Relaxed surfaces of Ta14NbSn (Cmmm)

Miller indices refer to the conventional cell with roughly a = 6.6 Å, b = 9.5 Å, c = 9.4 Å. A slab's termination, or an adsorbate's site, needn't be the most stable one. Unless it was free, the lattice is the bulk crystal's, which may come from another functional.

A (001) slab (1 Nb, 1 Sn and 14 Ta atoms), relaxed in RPBE with the first 8 atoms held:
16
Lattice="5.8162 0 0 -1.9788 5.4693 0 0 0 21.965" pbc="T T F"
Sn 0 0 5.935
Nb 1.919 2.735 6.201
Ta 2.908 0 6.393
Ta -0.989 2.735 6.393
Ta 1.002 1.429 8.607
Ta 3.89 1.352 8.572
Ta 2.835 4.041 8.607
Ta -0.052 4.118 8.572
Ta 0 0 10.912
Ta 2.908 0 10.921
Ta -0.989 2.735 10.921
Ta 1.919 2.735 10.956
Ta 0.962 1.372 13.173
Ta 3.875 1.362 13.171
Ta -0.037 4.107 13.171
Ta 2.875 4.098 13.173

A (001) slab (1 Nb, 1 Sn and 14 Ta atoms), relaxed in RPBE with the first 8 atoms held:
16
Lattice="5.8162 0 0 -1.9788 5.4693 0 0 0 21.965" pbc="T T F"
Ta 0.971 1.384 6.304
Ta 3.88 1.359 6.3
Ta -0.042 4.111 6.3
Ta 2.867 4.086 6.304
Ta 0 0 8.547
Ta 2.908 0 8.547
Ta -0.989 2.735 8.547
Ta 1.919 2.735 8.547
Ta 0.984 1.402 10.918
Ta 3.863 1.371 10.864
Ta -0.025 4.099 10.864
Ta 2.854 4.067 10.918
Ta 2.908 0 13.057
Ta -0.989 2.735 13.057
Nb 1.919 2.735 13.277
Sn 0 0 13.611

A (001) slab with H added as an adsorbate (1 H, 1 Nb, 1 Sn and 14 Ta atoms), relaxed in RPBE with the first 8 atoms held:
17
Lattice="5.8162 0 0 -1.9788 5.4693 0 0 0 21.965" pbc="T T F"
Sn 0 0 5.935
Nb 1.919 2.735 6.201
Ta 2.908 0 6.393
Ta -0.989 2.735 6.393
Ta 1.002 1.429 8.607
Ta 3.89 1.352 8.572
Ta 2.835 4.041 8.607
Ta -0.052 4.118 8.572
Ta -0.987 2.731 10.916
Ta -1.975 5.468 10.922
Ta 0.937 5.461 10.936
Ta 1.92 2.729 10.967
Ta 3.862 1.34 13.209
Ta 0.943 1.373 13.174
Ta -0.019 4.118 13.216
Ta 2.918 4.071 13.178
H 2.366 0.374 14.251

A (001) slab with H added as an adsorbate (1 H, 1 Nb, 1 Sn and 14 Ta atoms), relaxed in RPBE with the first 8 atoms held:
17
Lattice="5.8162 0 0 -1.9788 5.4693 0 0 0 21.965" pbc="T T F"
Ta 0.971 1.384 6.304
Ta 3.88 1.359 6.3
Ta -0.042 4.111 6.3
Ta 2.867 4.086 6.304
Ta 0 0 8.547
Ta 2.908 0 8.547
Ta -0.989 2.735 8.547
Ta 1.919 2.735 8.547
Ta 0.997 1.405 10.91
Ta 3.886 1.354 10.876
Ta -0.018 4.093 10.884
Ta 2.855 4.053 10.91
Ta -0.924 2.636 13.108
Ta 1.045 5.441 13.108
Nb 1.923 2.732 13.245
Sn -1.845 5.376 13.538
H 3.401 1.695 14.178

A (001) slab with H added as an adsorbate (1 H, 1 Nb, 1 Sn and 14 Ta atoms), relaxed in RPBE with the first 8 atoms held:
17
Lattice="5.8162 0 0 -1.9788 5.4693 0 0 0 21.965" pbc="T T F"
Sn 0 0 5.935
Nb 1.919 2.735 6.201
Ta 2.908 0 6.393
Ta -0.989 2.735 6.393
Ta 1.002 1.429 8.607
Ta 3.89 1.352 8.572
Ta 2.835 4.041 8.607
Ta -0.052 4.118 8.572
Ta 0 0 10.926
Ta 2.908 0 10.896
Ta -0.989 2.735 10.937
Ta 1.919 2.735 10.972
Ta 0.982 1.349 13.186
Ta 3.868 1.36 13.2
Ta -0.03 4.11 13.2
Ta 2.856 4.12 13.186
H -0.989 2.735 14.304

A (001) slab with N added as an adsorbate (1 N, 1 Nb, 1 Sn and 14 Ta atoms), relaxed in RPBE with the first 8 atoms held:
17
Lattice="5.8162 0 0 -1.9788 5.4693 0 0 0 21.965" pbc="T T F"
Sn 0 0 5.935
Nb 1.919 2.735 6.201
Ta 2.908 0 6.393
Ta -0.989 2.735 6.393
Ta 1.002 1.429 8.607
Ta 3.89 1.352 8.572
Ta 2.835 4.041 8.607
Ta -0.052 4.118 8.572
Ta 0 0 10.912
Ta 2.908 0 10.852
Ta 1.919 2.735 10.947
Ta -0.989 2.735 10.991
Ta 0.853 1.482 13.175
Ta 2.985 3.987 13.175
Ta 3.711 1.094 13.303
Ta 0.126 4.375 13.303
N -0.989 2.735 13.441

A (001) slab with N added as an adsorbate (1 N, 1 Nb, 1 Sn and 14 Ta atoms), relaxed in RPBE with the first 8 atoms held:
17
Lattice="5.8162 0 0 -1.9788 5.4693 0 0 0 21.965" pbc="T T F"
Sn 0 0 5.935
Nb 1.919 2.735 6.201
Ta 2.908 0 6.393
Ta -0.989 2.735 6.393
Ta 1.002 1.429 8.607
Ta 3.89 1.352 8.572
Ta 2.835 4.041 8.607
Ta -0.052 4.118 8.572
Ta 2.896 0.003 10.867
Ta 5.806 0.016 10.931
Ta 4.819 2.743 10.942
Ta 1.897 2.742 10.998
Ta 2.863 4.154 13.138
Ta 3.724 1.374 13.252
Ta 0.768 1.466 13.321
Ta -0.064 4.224 13.259
N 2.234 0.481 14.269

A (001) slab with OH added as an adsorbate (1 H, 1 Nb, 1 O, 1 Sn and 14 Ta atoms), relaxed in RPBE with the first 8 atoms held:
18
Lattice="5.8162 0 0 -1.9788 5.4693 0 0 0 21.965" pbc="T T F"
Sn 0 0 5.935
Nb 1.919 2.735 6.201
Ta 2.908 0 6.393
Ta -0.989 2.735 6.393
Ta 1.002 1.429 8.607
Ta 3.89 1.352 8.572
Ta 2.835 4.041 8.607
Ta -0.052 4.118 8.572
Ta 2.906 0 10.899
Ta 5.809 0 10.908
Ta 4.823 2.738 10.948
Ta 1.915 2.742 10.954
Ta 0.979 1.345 13.118
Ta 3.819 1.324 13.235
Ta 2.816 4.146 13.194
Ta -0.018 4.167 13.238
O 4.381 3.046 14.554
H 4.354 3.069 15.524

A (001) slab with OH added as an adsorbate (1 H, 1 Nb, 1 O, 1 Sn and 14 Ta atoms), relaxed in RPBE with the first 8 atoms held:
18
Lattice="5.8162 0 0 -1.9788 5.4693 0 0 0 21.965" pbc="T T F"
Sn 0 0 5.935
Nb 1.919 2.735 6.201
Ta 2.908 0 6.393
Ta -0.989 2.735 6.393
Ta 1.002 1.429 8.607
Ta 3.89 1.352 8.572
Ta 2.835 4.041 8.607
Ta -0.052 4.118 8.572
Ta 0 0 10.916
Ta 2.908 0 10.882
Ta -0.989 2.735 10.943
Ta 1.919 2.735 10.958
Ta 0.993 1.343 13.167
Ta 3.82 1.286 13.227
Ta 2.844 4.126 13.167
Ta 0.017 4.183 13.227
O -0.989 2.735 14.552
H -0.989 2.735 15.523

A (001) slab with OH added as an adsorbate (1 H, 1 Nb, 1 O, 1 Sn and 14 Ta atoms), relaxed in RPBE with the first 8 atoms held:
18
Lattice="5.8162 0 0 -1.9788 5.4693 0 0 0 21.965" pbc="T T F"
Ta 0.971 1.384 6.304
Ta 3.88 1.359 6.3
Ta -0.042 4.111 6.3
Ta 2.867 4.086 6.304
Ta 0 0 8.547
Ta 2.908 0 8.547
Ta -0.989 2.735 8.547
Ta 1.919 2.735 8.547
Ta 0.986 1.409 10.891
Ta 3.888 1.353 10.895
Ta -0.024 4.098 10.883
Ta 2.848 4.062 10.891
Ta -0.891 2.67 13.129
Ta 1.023 5.398 13.13
Nb 1.89 2.755 13.223
Sn -1.855 5.382 13.466
O 3.358 1.725 14.521
H 3.484 1.636 15.479

A (001) slab (2 Nb, 2 Sn and 28 Ta atoms), relaxed in r2SCAN with the first 16 atoms held:
32
Lattice="5.7615 0 0 -1.9654 5.416 0 0 0 31.2165" pbc="T T F"
Ta 3.855 1.336 12.092
Ta 0.993 1.416 12.057
Ta 2.803 4 12.057
Ta -0.059 4.08 12.092
Sn 0 0 14.436
Ta 2.881 0 14.436
Ta -0.983 2.708 14.436
Nb 1.898 2.708 14.436
Ta 3.855 1.336 16.781
Ta 0.993 1.416 16.815
Ta 2.803 4 16.815
Ta -0.059 4.08 16.781
Ta 0 0 19.101
Ta 2.881 0 19.101
Ta -0.983 2.708 19.101
Ta 1.898 2.708 19.101
Ta 3.841 1.346 7.544
Ta 0.955 1.362 7.537
Ta -0.045 4.07 7.544
Ta 2.842 4.054 7.537
Ta 1.898 2.708 9.724
Ta 0 0 9.767
Ta 2.881 0 9.771
Ta -0.983 2.708 9.771
Ta 0.975 1.391 21.436
Ta 3.83 1.354 21.389
Ta 2.821 4.025 21.436
Ta -0.034 4.062 21.389
Ta 2.881 0 23.559
Ta -0.983 2.708 23.559
Nb 1.898 2.708 23.794
Sn 0 0 24.066

A (010) slab (3 Nb, 3 Sn and 42 Ta atoms), relaxed in r2SCAN with the first 16 atoms held:
48
Lattice="6.6139 0 0 0 9.3305 0 0 0 26.7263" pbc="T T F"
Ta 1.653 0 12.199
Ta 4.96 0 12.199
Ta 0 2.321 12.231
Ta 3.307 2.321 12.168
Ta 1.653 4.665 12.199
Ta 4.96 4.665 12.199
Ta 0 7.01 12.231
Ta 3.307 7.01 12.168
Ta 0 0 14.558
Ta 3.307 0 14.558
Ta 1.73 2.286 14.558
Ta 4.884 2.286 14.558
Sn 0 4.665 14.558
Nb 3.307 4.665 14.558
Ta 1.73 7.044 14.558
Ta 4.884 7.044 14.558
Ta 1.508 4.665 7.529
Ta 5.106 4.665 7.529
Ta 1.698 0 7.624
Ta 4.916 0 7.624
Ta 0 2.302 7.561
Ta 3.307 2.345 7.608
Ta 0 7.028 7.561
Ta 3.307 6.986 7.608
Ta 1.61 2.314 9.837
Ta 5.004 2.314 9.837
Sn 3.307 4.665 9.814
Ta 1.61 7.017 9.837
Ta 5.004 7.017 9.837
Ta 0 0 9.855
Ta 3.307 0 9.859
Nb 0 4.665 9.853
Ta 1.65 0 16.919
Ta 4.964 0 16.919
Ta 0 2.339 16.854
Ta 3.307 2.308 16.924
Ta 0 6.991 16.854
Ta 3.307 7.022 16.924
Ta 1.678 4.665 16.985
Ta 4.936 4.665 16.985
Ta 1.611 2.276 19.1
Ta 5.003 2.276 19.1
Ta 1.611 7.054 19.1
Ta 5.003 7.054 19.1
Ta 0 0 19.206
Ta 3.307 0 19.169
Nb 0 4.665 19.272
Sn 3.307 4.665 19.647

A (111) slab (3 Nb, 3 Sn and 42 Ta atoms), relaxed in r2SCAN with the first 16 atoms held:
48
Lattice="5.7615 0 0 1.9654 10.7885 0 0 0 26.7178" pbc="T T F"
Ta 3.855 1.336 12.143
Ta 4.769 6.803 12.134
Ta 0.993 1.266 12.195
Ta 2.881 4.035 12.165
Sn 5.762 4.035 12.165
Ta 1.906 6.733 12.186
Ta 3.863 9.429 12.165
Ta 6.744 9.429 12.165
Ta 4.769 10.758 14.43
Nb 1.898 2.675 14.507
Ta 4.779 2.675 14.507
Ta 3.855 5.392 14.497
Ta 2.881 8.07 14.507
Ta 5.762 8.07 14.507
Ta 7.668 10.747 14.516
Ta 0.993 5.381 14.584
Sn 2.012 6.754 7.12
Ta 3.827 1.302 7.539
Ta 5.888 4.063 7.541
Ta 0.948 1.35 7.622
Ta 3.814 9.426 7.571
Ta 6.611 9.474 7.616
Ta 3.065 4.004 7.671
Ta 4.891 6.731 7.654
Ta 4.797 2.685 9.733
Ta 1.92 2.681 9.842
Ta 1.039 5.427 9.765
Nb 3.915 5.378 9.848
Ta 2.922 8.066 9.848
Ta 5.782 8.115 9.845
Ta 4.815 10.782 9.817
Ta 7.701 10.776 9.826
Sn 3.78 1.305 16.85
Ta 5.736 4.022 16.849
Ta 2.846 4.051 16.826
Ta 4.788 6.72 16.835
Ta 3.835 9.424 16.834
Ta 0.903 1.324 16.864
Ta 1.908 6.727 16.874
Ta 6.728 9.375 16.879
Ta 1.954 2.666 19.083
Ta 4.882 2.757 19.142
Ta 6.697 5.314 19.071
Ta 3.828 5.377 19.076
Ta 5.709 8.024 19.085
Ta 2.857 8.117 19.058
Nb 7.646 10.777 19.111
Ta 4.689 10.667 19.152

A (110) slab (2 Nb, 2 Sn and 28 Ta atoms), relaxed in r2SCAN with the first 16 atoms held:
32
Lattice="5.7615 0 0 0 9.3305 0 0 0 24.3959" pbc="T T F"
Ta 1.898 0 10.158
Ta 4.779 0 10.158
Nb 1.898 4.665 10.158
Ta 4.779 4.665 10.158
Ta 2.803 2.286 11.45
Ta 2.803 7.044 11.45
Ta 5.702 2.321 11.53
Ta 5.702 7.01 11.53
Ta 0.915 0 12.866
Ta 3.796 0 12.866
Ta 0.915 4.665 12.866
Sn 3.796 4.665 12.866
Ta 1.89 2.321 14.202
Ta 1.89 7.01 14.202
Ta 4.789 2.286 14.282
Ta 4.789 7.044 14.282
Sn 0.01 4.665 7.374
Ta 2.706 0 7.613
Ta 5.618 0 7.633
Ta 2.896 4.665 7.76
Ta 1.101 2.269 8.8
Ta 3.938 2.283 8.76
Ta 3.938 7.047 8.76
Ta 1.101 7.061 8.8
Ta 2.772 0 15.585
Nb 5.645 4.665 15.59
Ta 5.663 0 15.657
Ta 2.678 4.665 15.698
Ta 1.055 2.356 16.73
Ta 1.055 6.974 16.73
Ta 3.91 2.294 16.755
Ta 3.91 7.036 16.755
